Relaxed structures: Na2PbSnO4

In Na2PbSnO4, every Pb atom was replaced by Ge, Sr, Cd or Ba. Each began in the structure of Na2PbSnO4, and the atoms and the lattice relaxed within its symmetry.

Na2BaSnO4 (P-6m2), held on the lattice of Na2PbSnO4, relaxed in PBE (GPAW):
{"group": "P-6m2", "cell": {"a": 4.021, "c": 9.467}, "sites": [["Ba", "1b", 0, 0, 0.5], ["Na", "2h", "1/3", "2/3", 0.2436], ["O", "1c", "1/3", "2/3", 0], ["O", "1d", "1/3", "2/3", 0.5], ["O", "2g", 0, 0, 0.2057], ["Sn", "1a", 0, 0, 0]]}
